Relaxed structures from a DFT study of these cases:
- WF6 adsorbed on a full inhibitor layer of bis(dimethylamino)dimethylsilane (bound by SiMe2(NMe2)2 + H* → SiC4H12N* + C2H7N; 2.1 per nm²) on amorphous SiO2 with 4.1 OH per nm²
- the reaction O-H* + WF6 → O-WF5* + HF at a full inhibitor layer of bis(dimethylamino)dimethylsilane (bound by SiMe2(NMe2)2 + H* → SiC4H12N* + C2H7N; 2.1 per nm²) on amorphous SiO2 with 4.1 OH per nm²
- the reaction WF6 → WF5* + F* at a full inhibitor layer of bis(dimethylamino)dimethylsilane (bound by SiMe2(NMe2)2 + H* → SiC4H12N* + C2H7N; 2.1 per nm²) on amorphous SiO2 with 4.1 OH per nm²
- the reaction O-[C4H12NSi]* + WF6 → O-WF5* + [C4H12NSi]F at a full inhibitor layer of bis(dimethylamino)dimethylsilane (bound by SiMe2(NMe2)2 + H* → SiC4H12N* + C2H7N; 2.1 per nm²) on amorphous SiO2 with 4.1 OH per nm²
- WF6 adsorbed on a full inhibitor layer of bis(dimethylamino)dimethylsilane (bound by SiMe2(NMe2)2 + H* → SiC4H12N* + C2H7N; 2.1 per nm²), less one molecule per cell, on amorphous SiO2 with 4.1 OH per nm²
- the reaction O-H* + WF6 → O-WF5* + HF at a full inhibitor layer of bis(dimethylamino)dimethylsilane (bound by SiMe2(NMe2)2 + H* → SiC4H12N* + C2H7N; 2.1 per nm²), less one molecule per cell, on amorphous SiO2 with 4.1 OH per nm²
- the reaction WF6 → WF5* + F* at a full inhibitor layer of bis(dimethylamino)dimethylsilane (bound by SiMe2(NMe2)2 + H* → SiC4H12N* + C2H7N; 2.1 per nm²), less one molecule per cell, on amorphous SiO2 with 4.1 OH per nm²
- the reaction O-[C4H12NSi]* + WF6 → O-WF5* + [C4H12NSi]F at a full inhibitor layer of bis(dimethylamino)dimethylsilane (bound by SiMe2(NMe2)2 + H* → SiC4H12N* + C2H7N; 2.1 per nm²), less one molecule per cell, on amorphous SiO2 with 4.1 OH per nm²

They can include metastable forms and reference structures, such as a clean host or a free molecule. Learned potentials proposed many of the starting structures, and made any amorphous part.

A slab (C8F6H34N2O60Si31W), relaxed in r2SCAN+rVV10 with the first 34 atoms held:
142
Lattice="12.0481 0 0 -0.1842 12.0409 0 0 0 27.5" pbc="T T F"
H 6.495 8.504 6
H 1.397 2.37 6.221
H 5.891 4.253 6.189
H 11.44 11.547 6.235
O 0.269 11.591 6.618
O 0.771 2.226 6.933
O 8.161 3.645 7.092
H 10.633 4.226 7.212
Si 6.606 3.958 7.436
Si 6.571 8.685 7.449
Si 0.771 0.764 7.654
O 7.192 10.182 7.743
H 2.94 4.14 7.884
Si 9.444 3.98 8.027
O 5.941 2.668 8.148
O 7.549 7.546 8.092
O 5.076 8.57 8.086
O 2.237 0.405 8.21
O 6.488 5.182 8.481
O 9.145 0.083 8.704
O 11.695 0.874 8.784
O 9.067 5.368 8.81
O 3.884 10.753 8.875
O 9.703 2.679 8.951
Si 7.654 6.183 8.968
Si 7.948 10.878 9
Si 3.326 0.06 9.347
Si 10.2 1.178 9.301
Si 4.285 9.267 9.312
O 8.806 9.659 9.647
O 2.968 8.441 9.835
O 6.863 11.426 10.101
O 5.329 9.28 10.562
O 2.308 11.819 10.685
Si 3.014 4.3 9.332
O 3.023 5.896 9.468
O 4.471 1.163 9.659
Si 5.362 2.514 9.664
O 4.38 3.744 9.989
O 1.8 3.618 10.162
O 7.318 6.449 10.524
Si 2.853 7.025 10.577
O 6.535 2.625 10.788
O 10.339 1.098 10.902
Si 9.179 9.476 11.218
O 1.41 6.806 11.283
O 11.725 3.278 11.549
O 10.666 10.015 11.453
O 4.13 7.039 11.592
Si 1.29 3.327 11.675
O 9.012 7.963 11.749
Si 7.103 11.499 11.708
O 9.043 3.18 11.765
Si 10.451 2.362 11.924
Si 4.984 8.396 11.922
Si 7.608 2.448 11.991
Si 7.688 7.053 11.968
Si 1.988 0.306 12.123
O 7.953 0.872 12.053
O 8.141 10.343 12.096
O 1.968 1.94 12.213
O 0.29 11.859 12.309
O 6.413 7.919 12.526
O 1.664 4.593 12.656
Si 1.141 6.138 12.739
Si 11.41 10.627 12.745
O 5.843 11.36 12.723
O 4.018 9.259 12.891
O 8.036 5.894 13.031
O 0.299 9.406 13.247
O 2.714 11.611 13.247
O 11.654 6.19 13.289
O 10.741 1.81 13.401
O 7.084 2.819 13.48
H 4.839 5.569 13.736
O 1.889 7.185 13.754
O 10.329 11.215 13.815
Si 3.353 10.293 13.952
Si 1.118 8.522 14.324
Si 10.273 0.675 14.447
Si 5.892 11.404 14.366
Si 8.534 5.625 14.544
H 4.896 4.064 14.645
O 9.309 4.215 14.684
C 4.671 5.129 14.723
O 8.741 1.045 14.805
Si 7.39 1.947 14.845
F 7.092 10.501 14.843
O 6.202 0.844 14.935
H 3.608 5.239 14.95
Si 11.294 6.54 14.852
O 9.669 6.793 14.932
O 2.271 9.504 14.88
O 4.523 10.79 14.934
H 5.816 8.237 15.03
O -0.027 7.932 15.32
H 9.682 4.008 15.583
O 7.327 5.733 15.587
O 11.227 0.789 15.744
H 9.233 8.075 15.688
O 11.799 5.372 15.796
Si 5.709 5.992 15.994
C 5.492 7.827 15.988
H 0.718 2.456 16.079
H 7.355 3.799 16.107
H 4.443 8.097 16.135
O 7.245 2.842 16.172
O 9.015 8.856 16.287
H 11.182 12.025 16.258
H 2.008 3.574 16.555
H 6.074 8.331 16.762
C 1.061 3.125 16.867
H 4.468 3.581 16.888
Si 11.914 4.491 17.187
F 10.962 10.416 17.171
F 8.554 11.345 17.242
N 10.279 3.925 17.451
N 5.431 5.332 17.543
H 9.484 5.892 17.524
H 10.778 1.901 17.744
H 1.259 2.526 17.759
C 4.764 4.073 17.813
W 9.318 9.763 17.81
H 8.341 4.604 17.923
H 9.074 2.286 17.977
C 9.378 4.929 18.029
C 10.093 2.643 18.142
H 1.474 5.971 18.304
H 5.424 3.382 18.352
H 3.865 4.229 18.426
C 0.462 5.624 18.531
H 6.437 6.902 18.525
F 10.16 8.261 18.521
H 11.876 6.504 18.65
F 7.705 9.283 18.574
C 5.877 5.995 18.754
H 9.572 5.09 19.098
H 10.252 2.74 19.225
H 6.528 5.339 19.346
H 5.028 6.277 19.391
F 9.787 10.569 19.424
H 0.501 5.106 19.493

A slab (C8H34N2O60Si31), relaxed in r2SCAN+rVV10 with the first 34 atoms held:
135
Lattice="12.0481 0 0 -0.1842 12.0409 0 0 0 27.5" pbc="T T F"
H 6.495 8.504 6
H 1.397 2.37 6.221
H 5.891 4.253 6.189
H 11.44 11.547 6.235
O 0.269 11.591 6.618
O 0.771 2.226 6.933
O 8.161 3.645 7.092
H 10.633 4.226 7.212
Si 6.606 3.958 7.436
Si 6.571 8.685 7.449
Si 0.771 0.764 7.654
O 7.192 10.182 7.743
H 2.94 4.14 7.884
Si 9.444 3.98 8.027
O 5.941 2.668 8.148
O 7.549 7.546 8.092
O 5.076 8.57 8.086
O 2.237 0.405 8.21
O 6.488 5.182 8.481
O 9.145 0.083 8.704
O 11.695 0.874 8.784
O 9.067 5.368 8.81
O 3.884 10.753 8.875
O 9.703 2.679 8.951
Si 7.654 6.183 8.968
Si 7.948 10.878 9
Si 3.326 0.06 9.347
Si 10.2 1.178 9.301
Si 4.285 9.267 9.312
O 8.806 9.659 9.647
O 2.968 8.441 9.835
O 6.863 11.426 10.101
O 5.329 9.28 10.562
O 2.308 11.819 10.685
Si 3.018 4.295 9.33
O 3.01 5.89 9.471
O 4.473 1.164 9.662
Si 5.365 2.515 9.663
O 4.388 3.748 9.991
O 1.811 3.582 10.144
O 7.318 6.455 10.525
Si 2.847 7.024 10.578
O 6.557 2.634 10.772
O 10.342 1.075 10.899
Si 9.186 9.486 11.224
O 1.401 6.801 11.282
O 11.742 3.254 11.54
O 10.658 10.032 11.522
O 4.13 7.036 11.585
Si 1.312 3.306 11.663
O 9.008 7.972 11.736
Si 7.086 11.493 11.707
O 9.068 3.159 11.838
Si 10.489 2.318 11.923
Si 4.967 8.404 11.92
O 7.964 0.86 12.022
Si 7.601 2.424 11.992
Si 7.667 7.09 11.965
Si 2.004 0.28 12.141
O 8.143 10.351 12.109
O 1.97 1.918 12.217
O 0.315 11.814 12.356
O 6.403 7.964 12.518
O 1.702 4.579 12.623
Si 1.164 6.121 12.742
O 5.838 11.365 12.725
Si 11.412 10.611 12.831
O 3.992 9.257 12.877
O 7.968 5.972 13.07
O 11.703 6.119 13.345
O 2.738 11.603 13.268
O 10.769 1.803 13.409
O 0.24 9.355 13.351
O 7.063 2.787 13.472
H 9.306 3.863 13.572
O 1.933 7.172 13.732
H 5.022 5.619 13.781
O 10.368 11.247 13.915
Si 3.365 10.276 13.973
Si 1.136 8.466 14.37
H 7.982 10.418 14.42
Si 5.936 11.343 14.386
Si 10.297 0.719 14.527
O 9.31 4.215 14.472
Si 8.572 5.662 14.543
H 4.815 4.113 14.669
O 8.725 1.026 14.758
Si 7.363 1.91 14.846
C 4.741 5.199 14.75
O 6.184 0.81 14.938
H 0.982 2.636 14.879
H 3.697 5.471 14.92
Si 11.308 6.449 14.918
O 2.282 9.479 14.893
O 7.139 10.392 14.883
O 4.553 10.736 14.946
O 9.717 6.742 14.967
H 2.363 3.703 15.15
H 5.999 8.221 15.277
O 0.083 7.787 15.402
C 1.595 3.111 15.648
O 7.431 5.602 15.666
O 11.155 0.856 15.864
O 11.713 5.222 15.855
H 7.486 3.756 16.102
Si 5.825 5.904 16.078
H 2.097 2.314 16.202
O 7.264 2.815 16.162
C 5.66 7.739 16.195
H 11.167 1.731 16.355
H 4.617 8.021 16.359
Si 0.517 4.144 16.744
H 4.163 3.695 16.926
H 6.251 8.169 17.006
H 9.708 4.267 17.101
N 11.387 3.058 17.467
N 5.543 5.137 17.578
H 2.243 5.705 17.585
C 4.81 3.903 17.778
H 5.48 3.045 17.909
C 10.093 3.607 17.875
H 9.373 2.796 18.013
C 1.445 5.107 18.033
H 0.854 1.789 18.214
C 11.935 2.193 18.518
H 6.939 6.388 18.532
H 0.77 5.791 18.552
H 11.264 1.347 18.687
H 4.177 3.984 18.67
C 6.385 5.465 18.712
H 10.163 4.169 18.816
H 1.906 4.457 18.778
H 7.117 4.669 18.914
H 0.013 2.729 19.468
H 5.785 5.604 19.62

A slab (C8F6H34N2O60Si31W), relaxed in r2SCAN+rVV10 with the first 34 atoms held:
142
Lattice="12.0481 0 0 -0.1842 12.0409 0 0 0 27.5" pbc="T T F"
H 6.495 8.504 6
H 1.397 2.37 6.221
H 5.891 4.253 6.189
H 11.44 11.547 6.235
O 0.269 11.591 6.618
O 0.771 2.226 6.933
O 8.161 3.645 7.092
H 10.633 4.226 7.212
Si 6.606 3.958 7.436
Si 6.571 8.685 7.449
Si 0.771 0.764 7.654
O 7.192 10.182 7.743
H 2.94 4.14 7.884
Si 9.444 3.98 8.027
O 5.941 2.668 8.148
O 7.549 7.546 8.092
O 5.076 8.57 8.086
O 2.237 0.405 8.21
O 6.488 5.182 8.481
O 9.145 0.083 8.704
O 11.695 0.874 8.784
O 9.067 5.368 8.81
O 3.884 10.753 8.875
O 9.703 2.679 8.951
Si 7.654 6.183 8.968
Si 7.948 10.878 9
Si 3.326 0.06 9.347
Si 10.2 1.178 9.301
Si 4.285 9.267 9.312
O 8.806 9.659 9.647
O 2.968 8.441 9.835
O 6.863 11.426 10.101
O 5.329 9.28 10.562
O 2.308 11.819 10.685
Si 3.011 4.3 9.338
O 2.986 5.893 9.506
O 4.475 1.165 9.664
Si 5.37 2.516 9.669
O 4.386 3.748 9.99
O 1.801 3.593 10.158
O 7.322 6.462 10.523
Si 2.831 7.036 10.608
O 6.563 2.634 10.788
O 10.358 1.075 10.899
Si 9.209 9.482 11.208
O 1.398 6.811 11.351
O 10.702 10.014 11.42
O 11.764 3.243 11.614
O 4.122 7.054 11.607
Si 1.335 3.321 11.689
O 9.025 7.974 11.737
Si 7.106 11.491 11.704
O 9.098 3.15 11.85
Si 4.972 8.416 11.928
O 7.981 0.859 12.029
Si 10.509 2.29 11.957
Si 7.625 2.425 12.001
Si 7.676 7.099 11.962
Si 2.024 0.305 12.135
O 8.173 10.352 12.095
O 2.019 1.938 12.215
O 0.323 11.862 12.341
O 6.414 7.976 12.514
O 1.745 4.593 12.645
Si 11.442 10.61 12.729
O 5.865 11.359 12.725
Si 1.205 6.126 12.824
O 4.005 9.285 12.88
O 7.984 5.978 13.06
O 0.341 9.388 13.206
O 2.769 11.65 13.262
O 10.761 1.742 13.439
O 7.124 2.789 13.495
O 11.776 6.049 13.528
H 9.373 3.906 13.577
H 4.924 5.577 13.804
O 1.953 7.221 13.778
O 10.312 11.17 13.76
Si 3.397 10.325 13.969
Si 1.172 8.56 14.322
H 7.977 10.325 14.329
Si 5.976 11.344 14.385
Si 10.296 0.591 14.498
O 9.409 4.288 14.464
Si 8.586 5.69 14.539
H 4.859 4.067 14.711
O 8.765 1.007 14.823
C 4.723 5.148 14.789
O 6.222 0.811 14.934
H 1.268 1.893 14.899
Si 7.406 1.906 14.869
H 0.291 3.365 14.915
O 2.292 9.565 14.887
O 7.184 10.395 14.869
O 4.584 10.763 14.949
H 3.677 5.356 15.028
Si 11.291 6.61 14.997
O 9.696 6.814 14.961
H 2.045 3.467 15.104
H 5.969 8.201 15.146
O 0.022 8.014 15.331
C 1.161 2.877 15.357
O 7.434 5.592 15.64
O 11.217 0.451 15.789
H 7.453 3.772 16.122
Si 5.828 5.922 16.064
C 5.669 7.76 16.097
O 7.293 2.818 16.178
H 10.446 3.346 16.277
O 11.778 5.688 16.27
H 4.63 8.038 16.294
H 11.294 1.086 16.552
F 2.051 6.455 16.684
H 6.289 8.225 16.866
H 4.142 3.83 16.978
Si 1.062 2.723 17.189
H 3.26 1.657 17.346
H 9.477 2.327 17.345
C 10.333 3.004 17.303
N 5.587 5.209 17.589
F 1.455 4.221 17.743
H 1.977 0.533 17.781
N 11.537 2.295 17.751
W 0.545 6.512 17.789
C 2.319 1.565 17.891
H 10.116 3.87 17.936
C 4.728 4.08 17.862
F 11.015 7.489 17.879
F 1.129 8.249 18.017
H 5.308 3.19 18.144
H 7.023 6.459 18.482
H 4.025 4.31 18.672
C 6.385 5.609 18.731
H 2.528 1.75 18.946
F 11.588 5.396 18.881
H 10.519 1.099 19.147
C 11.363 1.795 19.117
H 7.038 4.792 19.069
F 1.734 6.222 19.182
H 0.205 1.266 19.455
H 5.748 5.901 19.574
H 11.155 2.616 19.812

A slab (C4F5H22NO60Si30W), relaxed in r2SCAN+rVV10 with the first 34 atoms held:
123
Lattice="12.0481 0 0 -0.1842 12.0409 0 0 0 27.5" pbc="T T F"
H 6.495 8.504 6
H 1.397 2.37 6.221
H 5.891 4.253 6.189
H 11.44 11.547 6.235
O 0.269 11.591 6.618
O 0.771 2.226 6.933
O 8.161 3.645 7.092
H 10.633 4.226 7.212
Si 6.606 3.958 7.436
Si 6.571 8.685 7.449
Si 0.771 0.764 7.654
O 7.192 10.182 7.743
H 2.94 4.14 7.884
Si 9.444 3.98 8.027
O 5.941 2.668 8.148
O 7.549 7.546 8.092
O 5.076 8.57 8.086
O 2.237 0.405 8.21
O 6.488 5.182 8.481
O 9.145 0.083 8.704
O 11.695 0.874 8.784
O 9.067 5.368 8.81
O 3.884 10.753 8.875
O 9.703 2.679 8.951
Si 7.654 6.183 8.968
Si 7.948 10.878 9
Si 3.326 0.06 9.347
Si 10.2 1.178 9.301
Si 4.285 9.267 9.312
O 8.806 9.659 9.647
O 2.968 8.441 9.835
O 6.863 11.426 10.101
O 5.329 9.28 10.562
O 2.308 11.819 10.685
Si 3.014 4.296 9.337
O 2.997 5.89 9.49
O 4.475 1.165 9.663
Si 5.37 2.516 9.67
O 4.389 3.749 9.989
O 1.809 3.593 10.165
O 7.304 6.468 10.515
Si 2.845 7.031 10.592
O 6.553 2.636 10.797
O 10.341 1.066 10.898
Si 9.194 9.476 11.214
O 1.406 6.82 11.318
O 10.683 10.002 11.459
O 11.744 3.237 11.566
O 4.129 7.044 11.595
Si 1.312 3.31 11.685
O 9.007 7.966 11.741
Si 7.095 11.487 11.708
O 9.082 3.15 11.847
Si 10.493 2.295 11.938
Si 4.966 8.414 11.926
O 7.968 0.855 12.027
Si 7.613 2.421 12.01
Si 7.656 7.091 11.957
Si 2.011 0.294 12.138
O 8.166 10.353 12.104
O 1.989 1.928 12.225
O 0.314 11.836 12.319
O 6.405 7.975 12.518
O 1.676 4.589 12.649
O 5.854 11.346 12.73
Si 1.158 6.13 12.77
Si 11.446 10.594 12.754
O 3.984 9.267 12.878
O 7.944 5.94 13.031
O 0.324 9.359 13.237
O 2.737 11.616 13.267
O 10.764 1.757 13.419
O 11.676 6.146 13.356
O 7.127 2.773 13.512
H 9.367 3.886 13.614
H 4.995 5.435 13.615
O 1.912 7.161 13.789
O 10.377 11.177 13.838
Si 3.369 10.295 13.976
Si 1.146 8.507 14.342
H 7.955 10.313 14.384
Si 5.952 11.323 14.393
Si 10.31 0.625 14.491
H 4.96 3.899 14.476
O 9.388 4.297 14.488
Si 8.521 5.674 14.521
C 4.753 4.966 14.572
H 3.682 5.092 14.737
O 8.76 0.959 14.785
O 6.223 0.788 14.946
Si 7.414 1.874 14.877
Si 11.201 6.615 14.854
O 9.614 6.839 14.914
O 2.279 9.505 14.896
O 7.133 10.342 14.883
O 4.555 10.747 14.949
H 5.817 8.095 15.13
F 0.882 3.264 15.286
O -0.008 7.923 15.336
O 7.366 5.585 15.616
O 11.208 0.631 15.822
O 11.637 5.443 15.932
Si 5.711 5.768 15.943
C 5.421 7.594 16.016
H 4.349 7.8 16.076
O 7.373 2.766 16.2
H 7.503 3.723 16.157
H 11.065 1.338 16.459
H 4.225 3.427 16.692
F 2.085 5.153 16.683
W 0.528 4.176 16.858
H 5.895 8.065 16.879
F 11.059 3.122 17.12
N 5.416 4.995 17.428
C 4.696 3.752 17.618
F 1.518 2.868 17.721
H 5.366 2.951 17.951
H 3.909 3.876 18.372
F 0.201 4.969 18.488
H 6.616 6.38 18.464
C 6.065 5.455 18.641
H 6.777 4.708 19.018
H 5.33 5.646 19.433
